Relaxed structures: C2/m As2Te3(100) on P21/c Ba2TiO4(10-1)

2 cells of As2Te3(100) on 1 of Ba2TiO4(10-1), with [010] along [010]; the film is strained by +4.7% and −4.8% in the plane and +0.4% along its normal. The learned potential PET-MAD placed the film on the substrate, for up to three pairs of terminations. DFT then relaxed up to 6 Å on each side of the interface, with the rest of the substrate held and the rest of the film rigid, and the same atoms of each slab alone.

The interface (32 As, 24 Ba, 48 O, 48 Te and 12 Ti atoms), relaxed in r2SCAN+rVV10:
164
Lattice="7.6536 0 0 0 10.497 0 0 0 60.48" pbc="T T F"
O 0.936 0.413 6.567
O 4.827 2.398 6.683
Ba 2.191 2.599 7.045
O 3.703 9.778 7.287
Ba 6.048 0.283 7.511
O 7.555 3.457 7.724
O 5.271 5.269 7.692
Ti 5.717 3.523 7.768
Ti 1.97 10.087 7.78
Ba 3.798 7.308 7.979
Ba 0.019 6.218 8.215
O 1.312 8.497 8.353
O 1.928 0.828 9.147
O 5.297 2.916 9.436
O 2.398 5.77 9.408
O 5.892 7.609 9.473
O 6.219 10.436 10.32
Ba 0.02 2.288 10.608
O 7.563 5.057 10.633
Ba 4.984 5.149 10.78
Ti 5.535 8.811 10.787
Ba 3.81 1.307 10.99
Ti 1.672 5.25 10.976
Ba 1.205 8.904 10.977
O 3.757 8.923 10.992
O 2.439 3.667 11.423
O 2.032 6.476 12.274
O 1.341 0.73 12.407
O 6.312 8.313 12.372
O 5.622 2.567 12.505
O 5.209 5.358 13.446
O 3.91 0.063 13.704
Ba 6.448 0.152 13.81
Ti 5.966 3.741 13.85
Ba 3.83 7.769 13.765
Ti 2.139 0.236 13.972
Ba 2.622 3.825 14.012
O 0.083 3.913 14.118
Ba 0.004 6.705 14.056
O 1.383 9.116 14.375
O 1.795 1.409 15.316
O 5.168 3.247 15.414
O 2.486 6.16 15.449
O 5.859 7.997 15.548
O 6.271 0.291 16.489
O 7.57 5.494 16.746
Ba 7.65 2.702 16.808
Ba 5.032 5.582 16.852
Ti 5.514 9.171 16.892
Ti 1.687 5.666 17.014
Ba 3.823 1.638 17.098
Ba 1.205 9.255 17.054
O 3.744 9.344 17.16
O 2.444 4.049 17.418
O 2.032 6.84 18.358
O 1.341 1.093 18.492
O 6.312 8.677 18.457
O 5.622 2.931 18.59
O 5.172 5.75 19.442
Ba 6.449 0.537 19.857
Ti 5.974 4.174 19.88
Ba 3.861 8.11 19.902
O 3.873 0.529 20.014
Ti 2.072 0.589 20.078
Ba 2.65 4.348 20.092
O 0.077 4.393 20.227
Ba 7.621 7.132 20.269
O 1.426 9.439 20.513
O 1.617 1.773 21.361
O 5.272 3.645 21.447
O 2.34 6.596 21.49
O 5.799 8.508 21.844
O 6.336 0.864 22.427
Ba 3.819 2.014 22.658
Ba 7.596 3.217 22.696
O 2.4 4.141 23.047
Ti 1.963 5.886 23.129
Ti 5.759 9.805 23.129
O 0.131 5.971 23.206
Ba 1.662 9.074 23.283
O 4.028 10.049 23.643
Ba 5.524 6.811 24.05
O 2.869 6.96 24.274
O 6.833 9.124 24.453
Te 1.636 1.496 25.632
Te 5.604 1.774 25.707
As 3.662 0.14 26.697
As 7.423 10.431 26.786
Te 3.617 4.898 26.899
Te 7.46 4.942 26.877
As 5.545 3.267 28.009
Te 1.71 8.368 28.091
As 1.698 3.152 28.175
Te 5.529 8.092 28.21
Te 7.44 1.249 29.134
Te 3.65 1.302 29.064
As 3.644 6.226 29.313
As 7.426 6.28 29.279
Te 1.711 4.516 30.503
Te 5.544 4.739 30.505
As 5.531 9.382 30.547
As 1.685 9.467 30.506
Te 3.615 8.02 31.805
Te 7.442 8.02 31.805
Te 3.61 2.058 32.746
Te 7.437 2.058 32.746
As 1.698 0.659 33.999
As 5.525 0.659 33.999
Te 1.699 5.576 34.179
Te 5.526 5.576 34.179
As 3.615 3.827 35.281
As 7.442 3.827 35.281
Te 3.608 8.831 35.549
Te 7.435 8.831 35.549
Te 1.7 1.877 36.336
Te 5.527 1.877 36.336
As 1.699 6.877 36.598
As 5.526 6.877 36.598
Te 3.613 5.125 37.698
Te 7.439 5.125 37.698
As 3.616 10.041 37.884
As 7.442 10.041 37.884
Te 1.702 8.639 39.138
Te 5.528 8.639 39.138
Te 1.697 2.678 40.079
Te 5.524 2.678 40.079
As 3.612 1.279 41.332
As 7.439 1.279 41.332
Te 3.612 6.196 41.512
Te 7.439 6.196 41.512
As 1.702 4.447 42.614
As 5.529 4.447 42.614
Te 1.695 9.451 42.882
Te 5.522 9.451 42.882
Te 3.614 2.497 43.669
Te 7.441 2.497 43.669
As 3.612 7.497 43.931
As 7.439 7.497 43.931
Te 1.699 5.745 45.032
Te 5.526 5.745 45.032
As 1.702 0.164 45.217
As 5.529 0.164 45.217
Te 3.615 9.259 46.471
Te 7.442 9.259 46.471
Te 3.61 3.298 47.413
Te 7.437 3.298 47.413
As 1.698 1.899 48.666
As 5.525 1.899 48.666
Te 1.695 6.742 48.809
Te 5.521 6.742 48.809
As 3.611 5.003 49.962
As 7.438 5.003 49.962
Te 3.608 9.952 50.255
Te 7.435 9.952 50.255
Te 1.698 3.096 51.004
Te 5.525 3.096 51.004
As 1.692 7.979 51.233
As 5.518 7.979 51.233
Te 3.605 6.252 52.383
Te 7.432 6.252 52.383
As 3.61 0.53 52.643
As 7.437 0.53 52.643
Te 1.691 9.591 53.848
Te 5.518 9.591 53.848

The strained slab of C2/m As2Te3(100) alone (32 As and 48 Te atoms), relaxed in r2SCAN+rVV10:
80
Lattice="7.6536 0 0 0 10.497 0 0 0 43.2" pbc="T T F"
Te 1.74 1.859 7.412
Te 5.567 1.859 7.412
As 3.653 0.411 8.592
As 7.48 0.411 8.591
Te 3.654 5.152 8.849
Te 7.481 5.152 8.849
As 1.74 3.444 9.989
As 5.566 3.444 9.989
Te 1.741 8.339 10.215
Te 5.568 8.339 10.215
Te 3.654 1.469 10.984
Te 7.481 1.469 10.984
As 3.654 6.438 11.259
As 7.481 6.438 11.259
Te 1.741 4.708 12.395
Te 5.567 4.708 12.395
As 1.743 9.51 12.566
As 5.569 9.51 12.566
Te 3.656 8.077 13.801
Te 7.483 8.077 13.801
Te 3.652 2.116 14.742
Te 7.479 2.116 14.742
As 1.74 0.717 15.995
As 5.567 0.717 15.995
Te 1.74 5.634 16.175
Te 5.567 5.634 16.175
As 3.657 3.885 17.277
As 7.484 3.885 17.277
Te 3.65 8.889 17.545
Te 7.477 8.889 17.545
Te 1.742 1.935 18.332
Te 5.569 1.935 18.332
As 1.74 6.935 18.594
As 5.567 6.935 18.594
Te 3.654 5.183 19.694
Te 7.481 5.183 19.694
As 3.657 10.099 19.88
As 7.484 10.099 19.88
Te 1.743 8.697 21.134
Te 5.57 8.697 21.134
Te 1.738 2.736 22.076
Te 5.565 2.736 22.076
As 3.653 1.337 23.328
As 7.48 1.337 23.328
Te 3.654 6.253 23.509
Te 7.481 6.253 23.509
As 1.743 4.505 24.61
As 5.57 4.505 24.61
Te 1.736 9.509 24.879
Te 5.563 9.509 24.879
Te 3.655 2.555 25.666
Te 7.482 2.555 25.666
As 3.654 7.555 25.927
As 7.481 7.555 25.927
Te 1.741 5.803 27.028
Te 5.567 5.803 27.028
As 1.744 0.222 27.213
As 5.571 0.222 27.213
Te 3.656 9.317 28.468
Te 7.483 9.317 28.468
Te 3.652 3.356 29.409
Te 7.479 3.356 29.409
As 1.74 1.957 30.662
As 5.567 1.957 30.662
Te 1.736 6.8 30.805
Te 5.563 6.8 30.805
As 3.653 5.061 31.959
As 7.48 5.061 31.959
Te 3.65 10.01 32.251
Te 7.476 10.01 32.251
Te 1.739 3.154 33
Te 5.566 3.154 33
As 1.733 8.037 33.229
As 5.56 8.037 33.229
Te 3.647 6.309 34.38
Te 7.474 6.309 34.38
As 3.651 0.588 34.639
As 7.478 0.588 34.639
Te 1.733 9.649 35.844
Te 5.56 9.649 35.844
